Relaxed structures: Cmmm Ta5B6(010) on C2/m Sc2Si2O7(010)

6 cells of Ta5B6(010) on 2 of Sc2Si2O7(010), with [102] along [101]; the film is strained by −0.3% and −3.5% in the plane and +1.2% along its normal. The learned potential PET-MAD placed the film on the substrate, for up to three pairs of terminations. DFT then relaxed up to 6 Å on each side of the interface, with the rest of the substrate held and the rest of the film rigid, and the same atoms of each slab alone.

The interface (72 B, 70 O, 20 Sc, 20 Si and 60 Ta atoms), relaxed in r2SCAN+rVV10:
242
Lattice="3.2479 6.3531 0 -6.1141 6.3531 0 0 0 57.6" pbc="T T F"
O 0.714 1.758 7.159
Sc -0.717 3.176 7.24
O -2.15 4.596 7.157
O -0.719 8.111 7.159
Sc -2.15 9.529 7.24
O -3.583 10.949 7.157
O -3.774 6.353 8.347
O 0.907 6.353 8.347
Si -2.99 4.953 8.485
Si 1.691 4.953 8.485
Si -4.556 7.753 8.486
Si 0.125 7.753 8.486
O -1.839 2.424 8.687
O 0.405 3.931 8.688
O -3.272 8.777 8.687
O -1.029 10.284 8.688
O 0.653 1.441 9.859
O -2.086 4.913 9.859
O -0.78 7.794 9.859
O -3.519 11.266 9.859
Sc -0.717 3.177 10.266
Sc -2.15 9.531 10.266
Sc 0 0.001 11.196
Sc -1.433 6.354 11.196
O -1.366 1.674 11.512
O -0.069 4.68 11.513
O -2.799 8.027 11.512
O -1.502 11.034 11.513
O -3.057 3.177 12.839
O 1.624 3.177 12.839
Si -3.807 4.601 12.839
Si 0.874 4.601 12.839
O -2.588 5.679 12.839
O 2.093 5.679 12.839
O -4.959 7.027 12.839
O -0.278 7.027 12.839
Si -3.74 8.105 12.839
Si 0.941 8.105 12.839
O -1.378 1.675 14.18
O -0.055 4.678 14.18
O -2.812 8.028 14.18
O -1.488 11.031 14.18
Sc 0 0 14.459
Sc -1.433 6.353 14.459
Sc -0.717 3.177 15.468
Sc -2.15 9.53 15.468
O 0.662 1.502 15.747
O -2.095 4.851 15.747
O -0.771 7.855 15.747
O -3.528 11.204 15.747
O -1.872 2.503 17.088
O 0.439 3.85 17.088
Si -3.024 4.929 17.088
Si 1.657 4.929 17.088
O -3.774 6.353 17.088
O 0.907 6.353 17.088
Si -4.523 7.778 17.088
Si 0.158 7.778 17.088
O -3.305 8.856 17.088
O -0.994 10.203 17.088
O 0.662 1.502 18.428
O -2.095 4.851 18.428
O -0.771 7.855 18.428
O -3.528 11.204 18.428
Sc -0.717 3.177 18.707
Sc -2.15 9.53 18.707
Sc 0 0 19.716
Sc -1.433 6.353 19.716
O -1.378 1.675 19.995
O -0.055 4.678 19.995
O -2.812 8.028 19.995
O -1.488 11.031 19.995
O -3.057 3.177 21.336
O 1.624 3.177 21.336
Si -3.807 4.601 21.336
Si 0.874 4.601 21.336
O -2.588 5.679 21.336
O 2.093 5.679 21.336
O -4.959 7.027 21.336
O -0.278 7.027 21.336
Si -3.74 8.105 21.336
Si 0.941 8.105 21.336
O -1.334 1.693 22.657
O -0.101 4.661 22.654
O -2.838 8.001 22.679
O -1.47 11.052 22.675
Sc 3.24 6.339 22.961
Sc -1.42 6.364 22.971
Sc -2.17 9.534 23.889
Sc -0.704 3.174 23.961
O -0.721 7.943 24.091
O -3.622 11.131 24.06
O 0.576 1.308 24.49
O -1.983 4.997 24.49
O 0.855 6.351 25.383
O -0.993 10.303 25.446
O -1.847 2.484 25.533
O 0.451 3.854 25.543
Si 1.677 4.966 25.477
Si 0.126 7.786 25.492
O -3.345 8.78 25.482
Si -3.018 4.951 25.742
Si -4.513 7.699 25.75
O -3.716 6.351 26.042
O -0.838 8.01 26.735
O -3.411 11.198 26.677
Sc -2.175 9.564 26.97
Sc -0.681 3.169 27.054
O 0.77 1.619 27.202
O -2.247 4.596 27.213
B 0.751 1.47 28.684
B -2.265 4.615 28.703
B 0.787 4.576 28.964
B -2.293 7.814 28.98
B 0.946 7.833 28.98
B -2.075 10.966 29.01
Ta -0.65 6.248 29.713
Ta 2.397 6.171 29.687
Ta -3.811 6.22 29.756
Ta -3.729 9.399 29.785
Ta -0.64 9.37 29.794
Ta -0.773 3.026 29.86
B -2.282 4.639 30.58
B -5.345 7.792 30.577
B 0.821 4.619 30.674
B -2.223 7.795 30.684
B 0.915 7.794 30.692
B -2.146 10.981 30.691
B -0.776 1.419 31.635
B -3.831 4.624 31.627
B -0.731 4.649 31.632
B -3.789 7.8 31.624
B -0.656 7.794 31.649
B -3.719 10.985 31.641
Ta -2.311 3.035 32.392
Ta 0.805 3.032 32.39
Ta -5.366 6.212 32.381
Ta -2.255 6.214 32.383
Ta 0.871 6.209 32.395
Ta -2.187 9.388 32.398
Ta -0.785 1.447 34.208
Ta -3.842 4.624 34.208
Ta -0.721 4.624 34.208
Ta -3.778 7.8 34.208
Ta -0.658 7.8 34.208
Ta -3.715 10.977 34.208
B -2.313 3.035 34.962
B 0.807 3.035 34.962
B -5.37 6.212 34.962
B -2.25 6.212 34.962
B 0.871 6.212 34.962
B -2.186 9.389 34.962
B -0.753 3.035 36.011
B -3.81 6.212 36.011
B -0.689 6.212 36.011
B 2.431 6.212 36.011
B -3.746 9.389 36.011
B -0.626 9.389 36.011
Ta -2.282 4.624 36.766
Ta 0.839 4.623 36.766
Ta -5.339 7.8 36.766
Ta -2.218 7.8 36.766
Ta 0.902 7.8 36.766
Ta -2.155 10.977 36.766
Ta -0.753 3.035 38.585
Ta -3.811 6.212 38.585
Ta -0.69 6.212 38.585
Ta 2.431 6.212 38.585
Ta -3.747 9.388 38.585
Ta -0.626 9.388 38.585
B -2.282 4.624 39.326
B 0.839 4.624 39.326
B -5.339 7.8 39.326
B -2.218 7.8 39.326
B 0.902 7.8 39.326
B -2.155 10.977 39.326
B -0.785 1.447 40.299
B -3.842 4.624 40.299
B -0.721 4.624 40.299
B -3.778 7.8 40.299
B -0.657 7.8 40.299
B -3.715 10.977 40.299
Ta -2.313 3.036 41.204
Ta 0.807 3.036 41.204
Ta -5.37 6.213 41.204
Ta -2.249 6.213 41.204
Ta 0.871 6.213 41.204
Ta -2.186 9.389 41.204
B -0.784 1.447 42.109
B -3.841 4.624 42.109
B -0.721 4.624 42.109
B -3.778 7.8 42.109
B -0.657 7.8 42.109
B -3.714 10.977 42.109
B -2.281 4.624 43.082
B 0.839 4.624 43.082
B -5.338 7.8 43.082
B -2.218 7.8 43.082
B 0.903 7.8 43.082
B -2.154 10.977 43.082
Ta -0.753 3.035 43.824
Ta -3.81 6.212 43.824
Ta -0.689 6.212 43.824
Ta 2.431 6.212 43.824
Ta -3.746 9.388 43.824
Ta -0.626 9.388 43.824
Ta -2.282 4.622 45.639
Ta 0.839 4.622 45.639
Ta -5.339 7.799 45.639
Ta -2.218 7.799 45.639
Ta 0.902 7.799 45.639
Ta -2.155 10.975 45.639
B -0.753 3.034 46.377
B -3.81 6.21 46.377
B -0.69 6.21 46.377
B 2.431 6.21 46.377
B -3.747 9.387 46.377
B -0.626 9.387 46.377
B -2.314 3.033 47.449
B 0.807 3.033 47.449
B -5.371 6.21 47.449
B -2.25 6.21 47.449
B 0.87 6.21 47.449
B -2.187 9.386 47.449
Ta -0.785 1.444 48.151
Ta -3.842 4.621 48.151
Ta -0.721 4.621 48.151
Ta -3.778 7.798 48.151
Ta -0.658 7.798 48.151
Ta -3.715 10.974 48.151
Ta -2.31 3.033 50.054
Ta 0.81 3.033 50.054
Ta -5.367 6.21 50.054
Ta -2.247 6.21 50.054
Ta 0.874 6.21 50.054
Ta -2.183 9.386 50.054
B -0.781 1.444 50.453
B -3.839 4.621 50.453
B -0.718 4.621 50.453
B -3.775 7.798 50.453
B -0.654 7.797 50.453
B -3.711 10.974 50.453

The strained slab of Cmmm Ta5B6(010) alone (72 B and 60 Ta atoms), relaxed in r2SCAN+rVV10:
132
Lattice="3.2479 6.3531 0 -6.1141 6.3531 0 0 0 34.56" pbc="T T F"
B -2.283 4.616 6.539
B 0.838 4.616 6.539
B -5.34 7.793 6.539
B -2.219 7.793 6.539
B 0.901 7.793 6.539
B -2.155 10.969 6.539
Ta -0.754 3.028 7.276
Ta -3.811 6.205 7.276
Ta -0.691 6.205 7.276
Ta 2.43 6.205 7.276
Ta -3.748 9.382 7.276
Ta -0.627 9.382 7.276
B -2.283 4.616 8.254
B 0.838 4.616 8.254
B -5.34 7.793 8.254
B -2.219 7.793 8.254
B 0.902 7.793 8.254
B -2.155 10.97 8.254
B -0.786 1.44 9.22
B -3.843 4.617 9.22
B -0.722 4.617 9.22
B -3.779 7.793 9.22
B -0.659 7.793 9.22
B -3.716 10.97 9.22
Ta -2.314 3.028 9.967
Ta 0.806 3.028 9.967
Ta -5.371 6.205 9.967
Ta -2.251 6.205 9.967
Ta 0.87 6.205 9.967
Ta -2.187 9.381 9.967
Ta -0.786 1.44 11.78
Ta -3.843 4.617 11.78
Ta -0.722 4.617 11.78
Ta -3.779 7.793 11.78
Ta -0.659 7.793 11.78
Ta -3.716 10.97 11.78
B -2.314 3.028 12.534
B 0.807 3.028 12.534
B -5.371 6.205 12.534
B -2.251 6.205 12.534
B 0.87 6.205 12.534
B -2.187 9.381 12.534
B -0.754 3.028 13.584
B -3.811 6.205 13.584
B -0.69 6.205 13.584
B 2.43 6.205 13.584
B -3.747 9.381 13.584
B -0.627 9.381 13.584
Ta -2.283 4.616 14.338
Ta 0.838 4.616 14.338
Ta -5.34 7.793 14.338
Ta -2.219 7.793 14.338
Ta 0.902 7.793 14.338
Ta -2.155 10.97 14.338
Ta -0.754 3.028 16.157
Ta -3.812 6.205 16.157
Ta -0.691 6.205 16.157
Ta 2.43 6.205 16.157
Ta -3.748 9.381 16.157
Ta -0.627 9.381 16.157
B -2.283 4.617 16.898
B 0.838 4.617 16.898
B -5.34 7.793 16.898
B -2.219 7.793 16.898
B 0.902 7.793 16.898
B -2.155 10.97 16.898
B -0.786 1.44 17.871
B -3.843 4.617 17.871
B -0.722 4.617 17.871
B -3.779 7.793 17.871
B -0.658 7.793 17.871
B -3.715 10.97 17.871
Ta -2.314 3.029 18.776
Ta 0.807 3.029 18.776
Ta -5.371 6.205 18.776
Ta -2.25 6.205 18.776
Ta 0.87 6.205 18.776
Ta -2.187 9.382 18.776
B -0.785 1.44 19.681
B -3.842 4.617 19.681
B -0.722 4.617 19.681
B -3.779 7.793 19.681
B -0.658 7.793 19.681
B -3.715 10.97 19.681
B -2.282 4.617 20.655
B 0.838 4.617 20.655
B -5.339 7.793 20.655
B -2.219 7.793 20.655
B 0.902 7.793 20.655
B -2.155 10.97 20.655
Ta -0.754 3.028 21.396
Ta -3.811 6.205 21.396
Ta -0.69 6.205 21.396
Ta 2.43 6.204 21.396
Ta -3.747 9.381 21.396
Ta -0.627 9.381 21.396
Ta -2.283 4.615 23.211
Ta 0.838 4.615 23.211
Ta -5.34 7.792 23.211
Ta -2.219 7.792 23.211
Ta 0.901 7.792 23.211
Ta -2.156 10.968 23.211
B -0.754 3.027 23.949
B -3.811 6.203 23.949
B -0.691 6.203 23.949
B 2.43 6.203 23.949
B -3.748 9.38 23.949
B -0.627 9.38 23.949
B -2.315 3.026 25.021
B 0.806 3.026 25.021
B -5.372 6.203 25.021
B -2.251 6.203 25.021
B 0.87 6.203 25.021
B -2.188 9.379 25.021
Ta -0.786 1.437 25.724
Ta -3.843 4.614 25.724
Ta -0.722 4.614 25.724
Ta -3.779 7.791 25.724
Ta -0.659 7.791 25.724
Ta -3.716 10.967 25.724
Ta -2.311 3.026 27.626
Ta 0.809 3.026 27.626
Ta -5.368 6.202 27.626
Ta -2.248 6.202 27.626
Ta 0.873 6.202 27.626
Ta -2.184 9.379 27.626
B -0.782 1.437 28.026
B -3.84 4.614 28.026
B -0.719 4.614 28.026
B -3.776 7.79 28.026
B -0.655 7.79 28.026
B -3.712 10.967 28.026
